Relaxed crystal structures

Ba3PbTe4 (Pmmm), relaxed in r2SCAN+rVV10:
{"group": "Pmmm", "cell": {"a": 4.871, "b": 6.901, "c": 9.76}, "sites": [["Ba", "1a", 0, 0, 0], ["Ba", "2t", 0.5, 0.5, 0.2542], ["Pb", "1c", 0, 0, 0.5], ["Te", "1e", 0, 0.5, 0], ["Te", "1g", 0, 0.5, 0.5], ["Te", "2s", 0.5, 0, 0.2633]]}

Pb3GeTe4 (P4/mmm), relaxed in r2SCAN+rVV10:
{"group": "P4/mmm", "cell": {"a": 4.511, "c": 12.737}, "sites": [["Pb", "1a", 0, 0, 0], ["Pb", "2h", 0.5, 0.5, 0.2532], ["Ge", "1b", 0, 0, 0.5], ["Te", "1c", 0.5, 0.5, 0], ["Te", "1d", 0.5, 0.5, 0.5], ["Te", "2g", 0, 0, 0.2618]]}

Cs3NaTe4 (Immm), relaxed in r2SCAN+rVV10:
{"group": "Immm", "cell": {"a": 5.732, "b": 6.527, "c": 20.538}, "sites": [["Cs", "2a", 0, 0, 0], ["Cs", "4j", 0.5, 0, 0.2953], ["Na", "2c", 0.5, 0.5, 0], ["Te", "8l", 0, 0.2869, 0.3803]]}
